Relaxed surfaces of Cu14Zn9Si3 (R3m)

Miller indices refer to the conventional cell with roughly a = 12.2 Å, c = 7.5 Å. A slab's termination, or an adsorbate's site, needn't be the most stable one. Unless it was free, the lattice is the bulk crystal's, which may come from another functional.

A (11-20) slab (28 Cu, 6 Si and 18 Zn atoms), relaxed in r2SCAN with the first 18 atoms held:
52
Lattice="7.351 0 0 -2.4503 7.1062 0 0 0 24.9404" pbc="T T F"
Zn 2.975 4.313 10.709
Zn 2.675 0.15 11.161
Si -0.807 2.536 11.156
Cu 1.541 2.336 11.502
Cu 5.387 4.778 11.514
Zn 2.675 6.786 11.456
Cu 4.237 2.305 11.555
Cu 0.663 4.812 11.574
Zn 0.224 0.17 11.716
Zn 2.675 3.724 13.224
Cu 2.937 1.225 13.426
Cu 5.564 1.259 13.366
Cu -0.664 5.858 13.385
Cu 3.991 5.889 13.439
Zn 0.224 3.233 13.484
Zn 5.125 3.703 13.779
Si 1.644 6.089 13.785
Zn 0.525 0.759 14.232
Zn -0.123 0.492 7.153
Zn 2.511 6.682 7.245
Zn 2.462 0.145 7.325
Cu 4.332 2.096 7.31
Cu 5.434 5.155 7.309
Cu 1.513 2.405 7.387
Si -0.803 2.949 7.373
Cu 0.618 4.863 7.367
Zn 3.047 4.277 7.825
Cu 5.143 3.595 9.346
Cu 5.515 1.14 9.383
Zn 3.023 2.009 9.352
Cu 0.559 3.503 9.439
Si -0.798 5.645 9.422
Cu 1.557 5.994 9.425
Cu 4.186 6.036 9.378
Cu 0.774 0.949 9.473
Si 4.103 2.092 15.519
Cu 6.458 2.441 15.515
Cu 3.224 4.502 15.467
Cu 3.009 7.056 15.502
Cu 2.692 0.042 15.594
Cu 1.735 2.483 15.562
Cu 0.615 4.693 15.558
Zn -1.878 5.563 15.588
Zn 0.596 0.724 17.115
Cu 5.519 1.309 17.573
Cu 2.984 1.602 17.631
Zn 4.913 3.698 17.616
Cu -0.568 5.649 17.631
Cu 3.963 5.959 17.553
Si 1.647 6.502 17.567
Zn 0.061 3.129 17.696
Zn 2.327 4.045 17.788

A (10-11) slab (28 Cu, 6 Si and 18 Zn atoms), relaxed in r2SCAN with the first 18 atoms held:
52
Lattice="7.5168 0 0 -2.5603 7.0674 0 0 0 24.8232" pbc="T T F"
Cu 4.756 6.782 10.936
Cu 4.195 2.182 10.993
Cu 3.251 4.635 11.048
Cu 0.623 4.687 10.993
Si 2.297 0.205 11.076
Si -0.589 2.229 11.076
Zn 5.687 4.515 11.529
Zn 2.308 6.884 11.529
Cu 1.811 2.583 11.702
Cu 0.623 0.889 13.138
Cu 3.251 0.963 13.122
Cu -0.202 3.384 13.122
Zn 4.003 3.417 13.18
Zn 1.849 4.928 13.18
Cu 4.159 5.93 13.233
Zn 5.687 1.436 13.267
Zn -0.587 5.836 13.267
Zn 1.849 2.637 14.474
Zn 6.794 1.988 7.01
Zn 4.266 2.393 6.996
Zn 0.797 4.826 6.996
Zn -0.445 7.065 7.01
Cu 5.861 4.511 7.143
Cu 2.245 7.047 7.143
Cu 1.723 2.457 7.259
Cu 3.22 4.591 7.397
Zn 4.61 6.573 7.833
Cu 3.3 1.025 8.963
Cu -0.161 3.452 8.963
Zn 4.856 3.855 9.217
Zn 1.971 5.879 9.217
Cu 0.86 1.226 9.334
Cu 5.784 1.182 9.28
Cu -0.859 5.841 9.28
Si 2.302 3.282 9.358
Cu 5.642 4.377 14.873
Cu 2.193 6.796 14.873
Zn 2.352 0.191 15.312
Cu 4.195 2.165 15.343
Zn -0.622 2.276 15.312
Cu 3.238 4.617 15.278
Cu 0.607 4.682 15.343
Si 4.701 6.703 15.509
Cu 5.68 0.874 16.983
Cu 0.827 1.179 17.028
Cu -1.113 5.638 16.983
Cu 2.34 3.337 17.153
Si 4.924 3.455 17.192
Si 1.571 5.807 17.192
Cu 3.885 5.54 17.493
Zn 3.226 1.06 17.586
Zn -0.102 3.394 17.586

A (02-21) slab (42 Cu, 9 Si and 27 Zn atoms), relaxed in r2SCAN with the first 29 atoms held:
78
Lattice="8.6322 0 0 0.1428 8.631 0 0 0 26.7809" pbc="T T F"
Zn 0.923 0.937 11.081
Zn 7.823 7.723 11.081
Cu 4.338 4.366 11.385
Cu 7.114 1.544 11.595
Si 1.629 4.606 11.737
Cu 1.665 7.083 11.732
Si 4.142 7.078 11.737
Zn 4.584 1.595 11.85
Zn 7.105 4.074 11.85
Cu 2.675 0.305 12.873
Zn 0.268 2.67 12.907
Cu 8.426 5.961 12.873
Zn 6.101 8.408 12.907
Cu 2.798 2.925 12.953
Cu 5.804 5.882 12.953
Cu 8.619 0.013 13.228
Cu 3.297 5.424 13.42
Zn 5.239 3.449 13.551
Cu 6.992 1.668 14.214
Si 1.629 7.12 14.209
Cu 1.228 4.417 14.444
Cu 4.338 7.476 14.444
Cu 4.303 1.318 14.511
Cu 7.386 4.35 14.511
Zn 1.642 1.643 14.743
Zn 7.105 7.016 14.743
Zn 3.364 3.48 15.396
Zn 5.239 5.325 15.396
Cu 8.512 0.123 15.7
Cu 8.15 0.49 7.157
Cu 6.332 2.338 7.571
Cu 2.923 5.805 7.596
Si 5.808 0.065 7.657
Si 8.614 2.825 7.657
Zn 2.445 3.425 7.716
Zn 5.31 6.243 7.716
Zn 0.565 5.274 7.801
Zn 3.493 8.153 7.801
Cu 1.55 1.31 8.595
Cu 4.185 1.653 8.617
Cu 7.053 4.474 8.617
Cu 7.439 7.103 8.595
Cu 4.516 4.185 8.806
Zn 1.226 7.53 8.794
Cu 7.72 0.927 9.37
Si 5.964 2.713 9.921
Cu 2.89 5.838 9.999
Cu 0.114 3.119 10.143
Cu 5.654 8.569 10.143
Cu 3.034 0.011 10.269
Zn 2.732 2.752 10.313
Cu 8.714 5.598 10.269
Zn 5.978 5.945 10.313
Cu 2.857 5.872 15.885
Si 5.708 0.303 16.019
Cu 5.855 2.824 16.035
Si 8.378 2.928 16.019
Zn 0.386 6.003 16.286
Zn 2.767 8.344 16.286
Cu 3.812 1.813 17.116
Cu 6.899 4.85 17.116
Cu 1.289 1.611 17.218
Cu 7.142 7.369 17.218
Cu 7.426 1.227 17.589
Cu 4.362 4.341 17.598
Zn 1.881 4.04 17.655
Zn 4.704 6.817 17.655
Cu 2.366 6.371 18.214
Zn 0.643 8.122 18.331
Cu 5.353 0.349 18.497
Si 5.905 2.772 18.493
Cu 8.337 3.285 18.497
Cu 2.891 0.054 18.737
Cu 8.673 5.741 18.737
Zn 1.574 2.085 19.593
Zn 6.664 7.091 19.593
Zn 3.969 2.003 19.794
Zn 6.707 4.696 19.794

A (32-51) slab (70 Cu, 15 Si and 45 Zn atoms), relaxed in r2SCAN with the first 50 atoms held:
130
Lattice="7.5168 0 0 2.2323 18.4315 0 0 0 26.7292" pbc="T T F"
Zn 1.974 7.212 11.129
Cu 0.783 1.139 11.166
Cu 3.434 1.169 11.177
Zn 7.265 13.412 11.45
Zn 4.41 6.471 11.659
Cu 4.756 9.032 11.712
Zn 2.308 9.633 11.711
Zn 8.083 15.775 11.698
Cu 6.755 2.964 11.813
Si 1.971 3.053 11.844
Zn 4.246 17.473 11.819
Cu 5.647 15.322 11.899
Cu 3.019 15.277 11.96
Cu 4.372 3.731 12.084
Si 7.253 9.254 12.171
Cu 5.58 11.404 12.488
Cu 2.358 5.268 12.629
Cu 8.207 11.4 12.564
Zn 6.564 5.331 12.651
Zn 9.327 17.715 12.698
Cu 6.555 17.698 12.797
Zn 3.126 11.625 13.005
Si 4.857 1.527 13.174
Cu 8.229 7.195 13.312
Cu 2.36 1.065 13.39
Zn 4.37 13.763 13.449
Cu 9.115 13.811 13.362
Cu 3.179 7.689 13.487
Cu 5.831 7.719 13.497
Zn 7.429 1.531 13.77
Zn 0.73 3.894 14.018
Zn 6.806 13.021 13.98
Cu 7.153 15.583 14.032
Zn 4.705 16.184 14.031
Zn 4.41 5.592 14.139
Cu 1.635 9.514 14.133
Cu 5.811 3.442 14.219
Si 4.367 9.604 14.165
Cu 3.183 3.396 14.28
Cu 6.768 10.282 14.405
Si 2.133 15.805 14.492
Cu 7.976 17.954 14.809
Cu 4.754 11.818 14.949
Cu 3.087 17.951 14.885
Zn 1.974 5.835 15.018
Zn 1.443 11.882 14.972
Cu 6.719 5.817 15.117
Zn 5.523 18.176 15.326
Si 7.253 8.077 15.494
Cu 3.109 13.745 15.632
Zn 6.919 14.57 7.246
Cu 1.907 14.648 7.373
Si 4.396 14.698 7.473
Cu 3.085 16.694 8.034
Cu 5.633 16.69 8.044
Zn 8.102 16.868 8.013
Cu 1.312 4.735 8.428
Si 2.042 6.948 8.64
Zn 7.168 0.563 8.677
Cu 4.58 0.706 8.778
Cu 7.193 6.629 8.832
Cu 5.668 12.987 8.832
Cu 8.181 13.031 8.923
Cu 3.244 13.112 8.865
Zn 4.596 6.736 9.01
Zn 2.112 0.07 9.149
Zn 7.185 2.981 9.253
Zn 1.972 10.946 9.277
Cu 2.182 2.582 9.415
Zn 5.74 8.979 9.357
Cu 3.26 8.797 9.542
Si 4.614 2.874 9.723
Cu 8.212 8.831 9.721
Si 1.884 14.955 9.71
Cu 6.861 15.032 9.652
Cu 4.325 15.494 9.83
Cu 3.168 4.874 10.087
Zn 6.968 11.116 10.062
Cu 5.766 4.882 10.181
Cu 4.304 11.053 10.242
Cu 2.228 17.199 10.346
Zn 6.45 17.309 10.317
Zn 0.657 5.005 10.729
Cu 5.869 0.743 10.997
Si 4.606 13.301 10.963
Cu 6.724 7.243 11.095
Cu 2.182 12.879 11.073
Cu 1.754 1.819 15.704
Cu 5.526 14.195 15.744
Zn 4.511 2.004 15.82
Cu 4.932 7.445 15.864
Cu 8.167 14.278 15.869
Zn 2.476 8.141 15.983
Zn 6.973 1.153 16.32
Cu 7.591 3.849 16.431
Cu 4.06 16.155 16.416
Zn 5.192 4.493 16.465
Cu 5.41 9.898 16.479
Si 6.64 16.15 16.5
Cu 8.16 9.976 16.583
Zn 6.907 12.067 16.601
Cu 9.057 16.675 16.63
Si 2.549 3.755 16.721
Cu 8.203 6.39 16.99
Cu 3.276 5.987 17.063
Cu 7.146 18.407 17.13
Zn 2.996 10.371 17.186
Zn 4.604 12.189 17.424
Cu 1.812 12.491 17.378
Zn 3.913 18.392 17.648
Cu 3.187 1.889 18.005
Cu 4.031 8.32 18.02
Zn 6.569 8.416 18.069
Cu 6.52 14.191 18.057
Cu 0.69 2.244 18.192
Cu 5.635 2.233 18.205
Zn 3.872 14.274 18.24
Si 8.905 14.61 18.21
Zn 1.548 8.53 18.487
Cu 1.509 4.552 18.635
Cu 4.074 4.148 18.653
Zn 5.259 6.333 18.692
Cu 2.795 16.426 18.706
Zn 6.885 0.145 18.821
Si 6.681 4.246 18.759
Zn 5.257 16.316 18.846
Cu 7.688 16.498 18.779
Cu 7.651 6.469 19.315
Zn 4.148 0.144 19.384
Zn 2.721 6.534 19.381
